Relaxed structures from a DFT study of self-trapped holes (a peroxide at charge +2) in amorphous In-Ga oxide (In:Ga = 3:1)

They can include metastable forms and reference structures, such as a clean host or a free molecule. Learned potentials proposed many of the starting structures, and made any amorphous part.

A periodic cell (Ga18In54O108, charge +2), relaxed in r2SCAN:
180
Lattice="13.3473 0 0 0 13.3473 0 0 0 13.3473" pbc="T T T"
In 5.794 9.863 0.02
O 10.442 0.365 0.174
O 3.658 4.883 0.326
In 7.985 7.081 0.308
O 7.397 0.621 0.471
Ga 5.559 5.193 0.512
O 4.301 0.708 0.765
In 10.444 9.932 0.803
In 3.866 2.768 0.871
O 5.885 3.406 0.851
In 0.303 10.938 0.922
In 1.851 5.82 1.192
In 13.229 2.718 1.309
O 9.467 6.07 1.278
In 3.049 9.029 1.261
O 13.31 6.831 1.357
O 6.822 11.066 1.358
O 11.498 3.981 1.463
O 6.369 6.444 1.571
In 2.693 13.006 1.619
O 8.964 8.677 1.736
O 9.489 11.674 1.727
In 7.514 2.345 1.793
O 1.683 1.635 1.881
O 5.037 9.159 2.001
O 3.321 11.066 2.038
Ga 10.424 13.336 2.082
O 11.967 10.076 2.2
O 3.093 7.108 2.269
O 1.259 9.407 2.271
O 11.967 1.391 2.413
O 0.987 4.332 2.476
O 0.827 12.219 2.518
O 9.181 1.217 2.706
Ga 9.578 7.209 2.761
O 3.761 3.125 2.948
In 12.433 5.386 2.88
In 8.109 10.358 2.895
O 8.469 3.854 2.998
In 12.931 8.312 2.963
In 5.193 11.138 3.06
In 10.372 2.819 3.249
In 5.608 7.504 3.175
O 11.282 7.095 3.329
O 1.451 1.646 3.353
O 3.998 13.29 3.441
O 6.4 1.663 3.535
O 11.355 12.509 3.59
Ga 4.592 1.692 3.708
In 13.158 0.275 3.791
In 1.864 10.819 3.805
Ga 7.609 5.136 3.999
O 6.818 9.039 3.971
Ga 11.452 10.737 4.019
O 6.929 11.766 3.987
O 8.369 6.835 4.068
In 2.104 3.538 4.241
O 11.892 3.847 4.155
O 5.815 5.579 4.162
O 0.428 6.667 4.249
In 2.459 7.157 4.236
O 9.721 10.038 4.246
O 12.916 9.738 4.631
O 3.861 10.915 4.774
In 7.137 0.253 4.9
O 4.325 7.762 4.975
O 2.07 9.094 5.142
O 1.472 12.535 5.096
O 2.768 5.306 5.23
O 3.85 1.831 5.469
O 10.118 2.218 5.553
In 3.584 12.92 5.556
O 8.066 4.649 5.711
In 7.517 8.222 5.714
O 12.521 0.849 5.755
Ga 9.308 11 5.766
O 8.809 12.754 5.841
Ga 3.966 9.415 5.86
O 0.772 3.56 6.027
In 4.76 5.739 5.987
In 12.013 3.126 6.118
Ga 8.602 3.009 6.181
In 0.383 5.76 6.207
Ga 0.538 9.223 6.176
O 11.082 11.289 6.185
O 5.558 12.974 6.288
O 7.209 1.823 6.429
In 10.63 0.223 6.514
O 11.691 5.364 6.517
O 5.729 9.589 6.578
O 6.318 6.939 6.9
O 8.292 9.97 6.867
In 0.427 12.704 6.88
In 5.089 2.266 7.09
O 0.429 7.683 7.139
O 8.968 7.149 7.173
O 0.371 10.613 7.349
O 5.543 4.306 7.441
In 6.425 11.388 7.394
Ga 10.713 6.545 7.468
In 7.669 5.444 7.641
O 3.371 9.406 7.669
O 2.774 12.421 7.661
O 3.838 6.463 7.862
O 8.704 3.538 7.989
O 0.929 1.025 8.093
O 11.231 8.296 8.075
In 11.765 10.597 8.115
O 0.902 5.24 8.196
In 5.16 8.29 8.244
O 11.997 12.738 8.157
O 12.011 2.761 8.271
In 1.18 3.193 8.267
O 9.741 0.906 8.36
O 3.23 2.375 8.408
In 7.765 1.552 8.608
In 8.95 8.85 8.584
Ga 2.633 0.613 8.685
Ga 3.301 10.915 8.748
Ga 2.293 6.231 8.83
O 7.552 12.557 8.778
O 5.737 1.458 8.887
O 10.384 5.575 9.076
O 5.081 11.314 9.084
In 13.051 7.922 9.182
O 6.968 8.82 9.222
O 10.02 10.662 9.326
In 12.537 0.965 9.435
In 10.342 3.467 9.393
In 4.97 5.223 9.368
O 7.085 5.719 9.661
In 9.537 12.64 9.72
O 1.637 7.605 9.812
O 2.944 4.878 9.969
O 12.607 9.868 10.069
O 4.684 7.466 10.236
O 0.577 2.549 10.321
O 2.449 10.397 10.286
O 3.139 0.384 10.4
In 6.16 12.561 10.385
In 4.423 2.116 10.514
O 8.585 2.626 10.452
O 9.496 8.08 10.46
Ga 10.432 6.5 10.679
In 6.76 7.516 10.832
O 0.218 13.015 10.799
O 10.96 0.552 10.871
O 5.443 3.853 10.86
O 12.257 6.874 10.871
In 2.914 8.439 11.199
In 10.746 9.645 11.17
In 0.697 11.031 11.259
In 7.487 4.227 11.367
O 8.304 13.008 11.359
O 5.786 0.94 11.497
O 11.182 3.641 11.46
Ga 12.909 3.17 11.723
O 9.261 5.685 11.849
In 1.67 0.8 11.876
In 2.392 4.624 11.896
In 9.092 1.429 12.196
O 2.95 2.531 12.25
O 6.592 5.827 12.418
O 9.466 10.621 12.448
O 5.958 11.769 12.369
Ga 11.929 13.334 12.403
O 1.861 6.694 12.517
O 7.186 8.594 12.521
In 13.23 7.603 12.673
O 1.026 9.471 12.729
O 13.061 1.537 12.797
O 3.99 9.047 12.793
O 12.303 11.545 12.767
O 0.581 4.136 12.942
O 11.415 8.596 12.874
Ga 5.727 0.173 13.135
O 8.562 3.181 13.219
O 1.699 12.452 13.153
In 10.167 4.53 13.341
In 8.235 12.034 13.331

A periodic cell (Ga18In54O108, charge +2), relaxed in HSE06:
180
Lattice="13.3473 0 0 0 13.3473 0 0 0 13.3473" pbc="T T T"
In 5.771 9.865 0.011
O 10.361 0.405 0.174
O 3.646 4.877 0.34
In 7.933 7.09 0.333
O 7.386 0.621 0.487
Ga 5.551 5.191 0.516
O 4.309 0.721 0.794
In 10.432 9.9 0.808
In 3.863 2.771 0.896
O 5.867 3.417 0.909
In 0.323 10.979 0.893
In 1.859 5.861 1.189
In 13.211 2.72 1.261
O 9.427 6.072 1.251
O 13.323 6.854 1.345
In 3.064 9.053 1.3
O 6.861 11.025 1.311
O 11.496 3.998 1.439
O 6.306 6.485 1.56
In 2.691 13.036 1.649
O 8.961 8.667 1.741
O 9.499 11.669 1.72
In 7.486 2.35 1.845
O 1.641 1.65 1.911
O 5.044 9.191 2.031
O 3.322 11.091 2.045
Ga 10.396 13.344 2.09
O 11.976 10.082 2.163
O 3.069 7.138 2.289
O 1.259 9.443 2.255
O 11.958 1.401 2.379
O 0.98 4.358 2.438
O 0.825 12.228 2.526
O 9.182 1.245 2.702
Ga 9.582 7.189 2.747
In 12.438 5.387 2.863
In 12.945 8.322 2.938
In 8.097 10.35 2.89
O 3.736 3.091 2.978
O 8.461 3.854 3.021
In 5.17 11.164 3.065
In 10.368 2.832 3.242
In 5.608 7.524 3.196
O 1.401 1.686 3.348
O 11.3 7.097 3.264
O 3.979 13.288 3.466
O 6.392 1.634 3.567
O 11.362 12.511 3.559
In 13.142 0.291 3.768
Ga 4.585 1.678 3.751
In 1.868 10.835 3.805
O 6.916 11.789 3.909
Ga 7.628 5.14 4.037
O 6.861 9.008 3.986
Ga 11.447 10.738 3.967
O 11.865 3.865 4.145
O 8.424 6.813 4.092
In 2.059 3.587 4.196
O 5.843 5.615 4.183
O 9.719 10.068 4.225
O 0.429 6.661 4.251
In 2.451 7.163 4.255
O 12.882 9.72 4.609
O 3.861 10.903 4.774
In 7.113 0.219 4.938
O 4.314 7.768 4.98
O 2.052 9.103 5.13
O 1.498 12.525 5.106
O 2.799 5.304 5.197
O 3.912 1.757 5.526
O 10.115 2.223 5.574
In 3.605 12.893 5.595
O 12.508 0.84 5.722
O 8.052 4.622 5.744
In 7.533 8.205 5.731
Ga 9.319 10.997 5.764
O 8.821 12.75 5.81
Ga 3.974 9.417 5.866
O 0.754 3.589 5.989
In 4.762 5.749 5.989
In 12.006 3.128 6.109
Ga 8.595 2.986 6.215
In 0.354 5.774 6.214
Ga 0.512 9.225 6.154
O 11.072 11.294 6.198
O 5.589 12.867 6.292
In 10.628 0.223 6.521
O 7.199 1.805 6.455
O 11.686 5.362 6.526
O 5.74 9.573 6.591
O 6.323 6.93 6.9
O 8.312 9.952 6.861
In 0.429 12.711 6.855
In 5.087 2.294 7.132
O 0.412 7.691 7.132
O 8.963 7.133 7.194
O 0.347 10.617 7.319
O 5.53 4.32 7.448
In 6.436 11.342 7.449
Ga 10.709 6.535 7.484
In 7.663 5.438 7.651
O 3.392 9.408 7.667
O 2.794 12.423 7.692
O 3.849 6.46 7.882
O 0.957 1.045 8.028
O 8.689 3.526 8.021
O 11.228 8.283 8.08
In 11.762 10.626 8.111
O 12.021 12.754 8.117
In 1.199 3.183 8.226
O 0.957 5.221 8.163
In 5.167 8.28 8.242
O 11.981 2.723 8.252
O 9.708 0.86 8.361
O 3.229 2.379 8.425
In 7.762 1.531 8.623
In 8.965 8.845 8.584
Ga 2.619 0.612 8.72
Ga 3.307 10.907 8.756
O 7.539 12.53 8.831
O 5.747 1.464 8.899
Ga 2.301 6.231 8.852
O 10.398 5.551 9.078
O 5.085 11.289 9.116
In 13.054 7.945 9.176
O 6.983 8.805 9.21
O 10.025 10.666 9.326
In 12.597 0.933 9.422
In 10.349 3.441 9.4
In 4.967 5.224 9.374
O 7.07 5.737 9.661
O 1.631 7.607 9.817
In 9.537 12.634 9.754
O 2.965 4.92 10.019
O 12.593 9.877 10.048
O 4.688 7.501 10.239
O 0.577 2.551 10.274
O 2.461 10.37 10.286
O 3.217 0.412 10.408
In 6.131 12.552 10.405
In 4.46 2.12 10.537
O 8.577 2.609 10.478
O 9.511 8.074 10.452
O 0.48 12.982 10.581
Ga 10.445 6.492 10.665
O 11.048 0.457 10.821
O 5.473 3.852 10.842
In 6.75 7.529 10.827
O 12.259 6.905 10.864
In 2.92 8.449 11.197
In 10.745 9.633 11.159
In 0.686 11.032 11.208
In 7.507 4.26 11.342
O 11.186 3.628 11.438
O 8.313 12.983 11.395
O 5.828 0.942 11.516
Ga 12.906 3.14 11.678
O 9.278 5.654 11.817
In 1.706 0.764 11.866
In 2.378 4.602 11.918
In 8.912 1.433 12.261
O 2.957 2.522 12.272
O 6.598 5.819 12.43
O 5.903 11.773 12.376
Ga 11.835 0.032 12.454
O 1.842 6.68 12.522
O 7.157 8.587 12.521
O 9.51 10.63 12.454
O 13.053 1.505 12.748
In 13.237 7.626 12.664
O 0.993 9.505 12.697
O 12.374 11.639 12.722
O 3.966 9.036 12.823
O 0.564 4.09 12.912
O 11.433 8.621 12.863
Ga 5.715 0.165 13.149
O 8.521 3.214 13.241
O 1.73 12.491 13.193
In 10.148 4.524 13.33
In 8.249 12.012 13.342

A periodic cell (Ga18In54O108, charge +1, net moment 1 μB), relaxed in r2SCAN:
180
Lattice="13.3473 0 0 0 13.3473 0 0 0 13.3473" pbc="T T T"
In 10.197 4.503 0.004
In 5.823 9.857 0.024
O 10.377 0.303 0.16
O 3.657 4.872 0.316
In 8 7.03 0.299
O 7.428 0.624 0.436
Ga 5.545 5.163 0.524
O 4.384 0.66 0.785
In 10.439 9.901 0.821
In 3.803 2.722 0.851
O 5.849 3.376 0.869
In 0.289 10.948 0.926
O 1.889 1.679 1.175
In 1.873 5.832 1.164
In 3.043 9.066 1.245
O 9.478 6.033 1.298
O 13.334 6.858 1.349
O 6.842 11.082 1.349
In 0.003 2.626 1.456
O 11.559 3.932 1.453
O 6.365 6.432 1.569
In 2.664 13.064 1.584
O 8.96 8.65 1.744
In 7.488 2.33 1.794
O 9.502 11.646 1.762
O 5.034 9.201 2.008
O 3.302 11.11 2.009
Ga 10.409 13.328 2.099
O 11.966 10.071 2.21
O 3.105 7.139 2.259
O 1.26 9.434 2.281
O 11.881 1.326 2.389
O 1.016 4.406 2.476
O 0.818 12.26 2.502
O 9.142 1.196 2.726
In 12.446 5.373 2.848
Ga 9.587 7.189 2.767
In 8.093 10.341 2.904
O 3.711 3.096 2.962
O 8.456 3.839 2.995
In 12.947 8.31 2.969
In 5.166 11.213 3.02
In 10.369 2.804 3.227
In 5.582 7.513 3.153
O 11.299 7.083 3.307
O 1.088 1.851 3.372
O 3.95 13.299 3.45
O 6.38 1.648 3.538
O 11.334 12.491 3.643
Ga 4.572 1.691 3.712
In 13.13 0.27 3.814
In 1.877 10.851 3.79
Ga 7.607 5.13 3.994
O 6.842 8.996 3.967
Ga 11.441 10.716 4.02
O 6.908 11.761 3.978
O 8.411 6.804 4.095
In 2.061 3.52 4.24
O 11.876 3.848 4.15
O 5.817 5.59 4.153
In 2.453 7.148 4.225
O 0.423 6.679 4.263
O 9.712 10.02 4.264
O 12.893 9.721 4.645
O 3.865 10.924 4.76
In 7.138 0.248 4.897
O 4.318 7.76 4.965
O 2.069 9.107 5.126
O 1.462 12.531 5.106
O 2.763 5.297 5.223
O 3.845 1.809 5.487
O 10.113 2.212 5.55
In 3.577 12.919 5.576
O 8.041 4.634 5.711
In 7.539 8.197 5.711
O 12.504 0.844 5.787
Ga 3.965 9.419 5.842
Ga 9.312 10.984 5.785
O 8.799 12.735 5.839
In 4.756 5.738 5.974
In 12.005 3.127 6.118
O 0.753 3.58 6.069
Ga 8.601 3.003 6.182
In 0.374 5.77 6.216
Ga 0.545 9.234 6.174
O 11.071 11.285 6.231
O 5.56 12.958 6.28
O 7.206 1.818 6.43
In 10.619 0.212 6.519
O 11.682 5.37 6.53
O 5.731 9.58 6.563
O 6.324 6.931 6.895
O 8.291 9.952 6.878
In 0.421 12.718 6.897
In 5.074 2.265 7.097
O 0.436 7.697 7.143
O 8.974 7.147 7.191
O 0.377 10.623 7.349
O 5.535 4.303 7.431
In 6.431 11.377 7.377
Ga 10.719 6.549 7.496
In 7.673 5.442 7.641
O 3.373 9.417 7.654
O 2.769 12.434 7.678
O 3.847 6.478 7.844
O 8.708 3.543 7.989
O 0.918 1.038 8.112
O 11.24 8.3 8.091
In 11.784 10.607 8.146
O 0.896 5.264 8.212
In 5.165 8.296 8.233
O 11.997 12.747 8.193
O 9.728 0.911 8.347
O 11.997 2.77 8.276
In 1.167 3.212 8.299
O 3.221 2.371 8.432
In 7.756 1.55 8.607
In 8.96 8.853 8.606
Ga 2.608 0.613 8.731
Ga 3.303 10.916 8.746
Ga 2.303 6.254 8.815
O 7.564 12.541 8.759
O 5.731 1.433 8.872
O 10.382 5.584 9.104
O 5.09 11.296 9.07
In 13.065 7.942 9.193
O 6.973 8.815 9.229
O 10.031 10.664 9.345
In 10.346 3.475 9.406
In 4.978 5.217 9.355
In 12.539 0.989 9.465
O 7.094 5.728 9.661
In 9.552 12.648 9.707
O 1.655 7.63 9.796
O 2.959 4.905 9.947
O 12.641 9.893 10.092
O 4.685 7.469 10.226
O 0.541 2.587 10.344
O 2.463 10.398 10.288
O 3.094 0.361 10.442
O 8.587 2.625 10.449
In 6.189 12.523 10.376
In 4.428 2.088 10.51
O 9.529 8.099 10.477
Ga 10.444 6.513 10.709
O 5.483 3.824 10.806
In 6.746 7.511 10.838
O 10.936 0.574 10.872
O 12.274 6.884 10.877
O 0.196 13.061 10.854
In 2.921 8.438 11.208
In 10.783 9.67 11.191
In 0.759 11.09 11.306
O 8.31 12.981 11.342
In 7.494 4.226 11.367
O 5.81 0.91 11.469
O 11.181 3.683 11.473
Ga 12.903 3.196 11.79
In 2.399 4.631 11.87
O 9.264 5.711 11.888
In 1.652 0.855 11.975
O 3.012 2.562 12.133
In 9.061 1.419 12.194
O 5.978 11.739 12.348
O 6.576 5.801 12.423
Ga 11.909 13.345 12.404
O 1.895 6.729 12.495
O 7.193 8.56 12.535
O 9.454 10.58 12.469
In 13.253 7.614 12.672
O 1.042 9.476 12.748
O 12.991 1.561 12.824
O 4.014 9.05 12.792
O 12.276 11.546 12.775
O 0.621 4.185 12.931
O 11.429 8.589 12.885
Ga 5.758 0.141 13.11
O 1.69 12.37 13.099
O 8.56 3.187 13.216
In 8.292 12.043 13.342

A periodic cell (Ga18In54O108, charge +1, net moment 1 μB), relaxed in HSE06:
180
Lattice="13.3473 0 0 0 13.3473 0 0 0 13.3473" pbc="T T T"
In 5.811 9.844 0.025
O 10.396 0.332 0.145
O 3.644 4.859 0.338
In 7.958 7.015 0.309
O 7.418 0.613 0.449
Ga 5.537 5.145 0.537
O 4.375 0.663 0.788
In 10.426 9.884 0.811
In 3.787 2.715 0.886
O 5.832 3.366 0.911
In 0.304 10.963 0.915
In 1.87 5.86 1.161
O 1.88 1.693 1.262
O 9.447 6.031 1.277
O 13.339 6.871 1.34
In 3.057 9.075 1.283
O 6.871 11.037 1.321
In 13.341 2.638 1.418
O 11.557 3.951 1.434
O 6.315 6.454 1.559
In 2.664 13.072 1.596
O 8.964 8.646 1.745
O 9.512 11.65 1.739
In 7.477 2.317 1.818
O 5.038 9.209 2.035
O 3.308 11.119 2.02
Ga 10.42 13.338 2.072
O 11.972 10.059 2.172
O 3.07 7.157 2.273
O 1.26 9.457 2.273
O 11.903 1.348 2.376
O 1.006 4.419 2.453
O 0.827 12.259 2.507
O 9.172 1.225 2.68
In 12.444 5.373 2.837
Ga 9.589 7.177 2.752
In 8.093 10.34 2.897
O 3.718 3.081 3.003
O 8.445 3.831 3.006
In 12.957 8.31 2.954
In 5.155 11.219 3.028
In 10.369 2.816 3.211
In 5.6 7.526 3.175
O 11.31 7.082 3.256
O 1.097 1.869 3.396
O 3.951 13.289 3.464
O 6.386 1.612 3.56
O 11.361 12.49 3.588
Ga 4.578 1.673 3.744
In 13.131 0.282 3.792
In 1.884 10.861 3.791
O 6.902 11.773 3.918
Ga 7.626 5.127 4.021
O 6.883 8.974 3.98
Ga 11.439 10.716 3.95
O 11.836 3.876 4.146
O 8.45 6.786 4.106
In 2.045 3.569 4.206
O 5.845 5.622 4.173
In 2.447 7.157 4.24
O 9.717 10.055 4.245
O 0.425 6.675 4.269
O 12.857 9.708 4.625
O 3.863 10.91 4.761
In 7.11 0.213 4.934
O 4.307 7.768 4.968
O 2.049 9.115 5.12
O 1.48 12.524 5.112
O 2.791 5.303 5.201
O 3.906 1.743 5.53
O 10.109 2.217 5.569
In 3.595 12.895 5.595
O 8.033 4.613 5.734
In 7.552 8.185 5.727
O 12.49 0.832 5.756
Ga 9.323 10.987 5.783
O 8.811 12.737 5.803
Ga 3.967 9.419 5.852
O 0.731 3.607 6.04
In 4.761 5.755 5.976
In 11.991 3.138 6.106
Ga 8.592 2.984 6.209
In 0.35 5.788 6.229
Ga 0.515 9.241 6.155
O 11.056 11.308 6.259
O 5.582 12.863 6.282
In 10.613 0.216 6.525
O 7.196 1.803 6.452
O 11.681 5.375 6.548
O 5.733 9.564 6.58
O 6.33 6.927 6.896
O 8.307 9.938 6.868
In 0.41 12.73 6.87
In 5.079 2.293 7.122
O 0.412 7.712 7.14
O 8.971 7.137 7.207
O 0.351 10.636 7.32
O 5.524 4.317 7.427
In 6.43 11.335 7.427
Ga 10.717 6.551 7.513
In 7.669 5.441 7.646
O 3.385 9.422 7.657
O 2.788 12.439 7.691
O 3.865 6.476 7.869
O 8.69 3.537 8.012
O 0.927 1.047 8.074
O 11.236 8.296 8.101
In 11.78 10.641 8.15
O 0.959 5.254 8.183
In 5.166 8.287 8.24
O 12.018 12.768 8.176
O 9.687 0.861 8.341
O 11.952 2.747 8.254
In 1.174 3.208 8.258
O 3.214 2.388 8.426
In 7.748 1.54 8.625
In 8.969 8.852 8.605
Ga 2.607 0.629 8.717
Ga 2.319 6.261 8.844
Ga 3.299 10.916 8.753
O 7.544 12.508 8.803
O 5.731 1.448 8.876
O 10.388 5.574 9.11
O 5.084 11.272 9.102
In 13.067 7.972 9.193
O 6.984 8.797 9.221
O 10.032 10.672 9.346
In 12.558 0.989 9.45
In 10.344 3.474 9.411
In 4.98 5.197 9.353
O 7.071 5.736 9.66
In 9.537 12.641 9.731
O 1.649 7.64 9.803
O 2.987 4.947 9.999
O 12.626 9.909 10.079
O 4.677 7.519 10.237
O 0.524 2.606 10.29
O 2.447 10.4 10.288
O 3.102 0.39 10.425
In 6.175 12.492 10.401
In 4.438 2.08 10.529
O 8.594 2.615 10.461
O 9.54 8.099 10.466
Ga 10.451 6.513 10.704
O 10.962 0.549 10.845
O 5.507 3.802 10.784
In 6.725 7.512 10.83
O 0.251 13.066 10.811
O 12.274 6.913 10.871
In 2.911 8.459 11.219
In 10.777 9.659 11.179
In 0.74 11.095 11.292
In 7.504 4.226 11.359
O 8.318 12.981 11.37
O 5.797 0.877 11.471
O 11.186 3.674 11.465
Ga 12.91 3.191 11.755
In 2.402 4.619 11.894
O 9.273 5.691 11.868
In 1.673 0.836 11.964
In 9.043 1.416 12.214
O 3.011 2.55 12.153
Ga 11.914 0.016 12.391
O 6.577 5.769 12.436
O 5.964 11.729 12.364
O 1.884 6.725 12.504
O 7.162 8.531 12.535
O 9.477 10.591 12.462
In 13.253 7.63 12.668
O 1.021 9.492 12.724
O 13.021 1.558 12.791
O 3.989 9.063 12.819
O 12.323 11.585 12.761
O 0.617 4.166 12.908
O 11.437 8.608 12.871
Ga 5.752 0.135 13.121
O 1.709 12.394 13.115
O 8.553 3.185 13.212
In 10.183 4.497 13.34
In 8.286 12.027 13.344

A periodic cell (Ga18In54O108, charge +1, net moment 1 μB), relaxed in HSE06:
180
Lattice="13.3473 0 0 0 13.3473 0 0 0 13.3473" pbc="T T T"
In 8.543 12.143 0.118
O 10.339 0.185 0.329
O 3.628 4.811 0.325
In 7.925 7.02 0.324
Ga 5.532 5.12 0.536
O 7.331 0.586 0.6
O 4.345 0.64 0.792
In 3.752 2.681 0.877
In 10.395 9.757 0.852
In 0.312 10.923 0.861
O 1.844 1.606 0.985
O 5.781 3.356 1.003
In 1.897 5.84 1.163
O 6.972 11.091 1.185
O 9.419 5.985 1.261
O 0.017 6.833 1.333
In 3.1 9.073 1.275
In 0.012 2.592 1.374
O 11.54 3.889 1.423
O 6.3 6.431 1.573
In 2.649 13.059 1.607
O 8.922 8.578 1.765
In 7.445 2.314 1.923
O 9.569 11.538 1.895
O 5.091 9.264 2.022
O 3.295 11.112 2.031
O 11.989 10.031 2.143
O 1.271 9.438 2.241
Ga 10.444 13.291 2.207
O 3.1 7.151 2.268
O 11.969 1.321 2.439
O 1.015 4.371 2.434
O 0.81 12.245 2.482
O 9.182 1.193 2.767
In 12.446 5.33 2.804
Ga 9.578 7.1 2.753
In 12.98 8.273 2.939
In 8.054 10.326 2.882
O 3.572 2.954 3.012
O 8.454 3.809 3.05
In 5.115 11.234 3.058
O 11.316 7.048 3.208
In 5.599 7.536 3.163
In 10.392 2.786 3.255
O 3.9 13.274 3.506
O 6.342 1.615 3.633
O 1.028 1.898 3.551
O 11.368 12.442 3.675
Ga 4.536 1.645 3.807
In 1.875 10.843 3.777
In 13.138 0.196 3.858
Ga 11.404 10.645 3.909
O 6.88 11.805 3.851
Ga 7.602 5.116 4.031
O 6.885 8.969 3.992
O 8.447 6.76 4.122
O 11.876 3.852 4.162
O 5.824 5.607 4.159
In 2.451 7.154 4.236
In 2.016 3.642 4.255
O 0.436 6.629 4.251
O 9.692 10.009 4.279
O 12.818 9.654 4.613
O 3.843 10.908 4.782
O 4.317 7.767 4.939
In 7.092 0.189 4.977
O 2.024 9.099 5.078
O 1.473 12.504 5.102
O 2.827 5.32 5.206
O 3.898 1.703 5.604
O 10.111 2.204 5.58
O 7.979 4.59 5.742
In 7.558 8.193 5.745
In 3.589 12.868 5.679
O 12.5 0.84 5.778
Ga 3.983 9.397 5.83
Ga 9.332 10.981 5.799
O 8.802 12.727 5.824
O 0.745 3.63 6.044
In 4.785 5.741 5.982
In 12.014 3.099 6.143
Ga 0.501 9.223 6.138
Ga 8.584 2.971 6.198
In 0.312 5.783 6.237
O 11.037 11.319 6.323
O 5.59 12.799 6.328
O 7.186 1.787 6.475
In 10.641 0.19 6.568
O 11.657 5.362 6.564
O 5.74 9.547 6.568
O 6.34 6.91 6.895
O 8.301 9.957 6.902
In 0.495 12.741 6.912
O 0.416 7.698 7.136
In 5.021 2.259 7.227
O 8.98 7.155 7.208
O 0.363 10.609 7.303
O 5.478 4.29 7.455
Ga 10.72 6.554 7.535
In 6.488 11.288 7.494
In 7.701 5.444 7.645
O 3.337 9.342 7.592
O 2.693 12.413 7.762
O 3.867 6.489 7.856
O 1.001 1.124 8.031
O 8.714 3.538 7.989
O 11.247 8.292 8.119
O 0.982 5.235 8.166
In 5.17 8.305 8.229
In 11.811 10.687 8.182
O 12.136 12.779 8.169
O 11.886 2.693 8.26
In 1.325 3.211 8.287
O 9.687 0.77 8.382
In 7.777 1.49 8.582
O 3.234 2.281 8.648
In 9.007 8.865 8.636
Ga 3.237 10.83 8.676
Ga 2.313 6.279 8.822
O 5.788 1.427 8.936
O 5.028 11.121 9.024
O 7.435 12.524 8.968
Ga 2.465 0.46 9.069
O 10.356 5.585 9.127
In 13.082 8.011 9.193
O 7.002 8.822 9.198
In 4.972 5.26 9.35
In 12.667 0.997 9.447
In 10.338 3.475 9.415
O 10.05 10.68 9.366
O 7.078 5.827 9.635
O 1.649 7.634 9.81
In 9.494 12.619 9.84
O 2.977 4.956 9.979
O 12.684 9.957 10.077
O 4.678 7.531 10.217
O 0.511 2.675 10.271
O 2.472 10.347 10.261
In 5.714 12.634 10.29
O 3.684 0.186 10.432
O 8.509 2.697 10.408
O 1.004 13.191 10.405
In 4.529 2.145 10.548
O 9.589 8.137 10.503
Ga 10.469 6.534 10.716
O 11.196 0.285 10.761
O 5.54 3.893 10.783
In 6.705 7.599 10.836
O 12.295 6.919 10.863
In 2.906 8.458 11.233
In 10.86 9.698 11.197
In 7.537 4.419 11.263
In 0.862 11.187 11.27
O 11.164 3.703 11.457
O 8.427 12.981 11.532
O 6.045 1.068 11.624
Ga 12.871 3.179 11.732
In 2.374 4.593 11.864
O 9.272 5.704 11.867
In 8.138 1.537 12.139
O 3.051 2.537 12.057
In 1.704 0.875 12.18
O 5.658 11.786 12.245
O 6.538 5.83 12.443
Ga 11.713 0.03 12.501
O 1.891 6.677 12.498
O 7.19 8.575 12.54
O 9.61 10.627 12.516
O 12.493 11.68 12.602
O 12.945 1.496 12.713
In 13.29 7.612 12.654
O 1.068 9.469 12.686
O 4.04 9.007 12.819
O 0.614 4.087 12.911
O 11.496 8.604 12.884
O 1.761 12.312 13.084
Ga 5.716 0.044 13.161
O 8.401 3.253 13.235
In 10.132 4.418 13.329
In 5.828 9.942 13.294
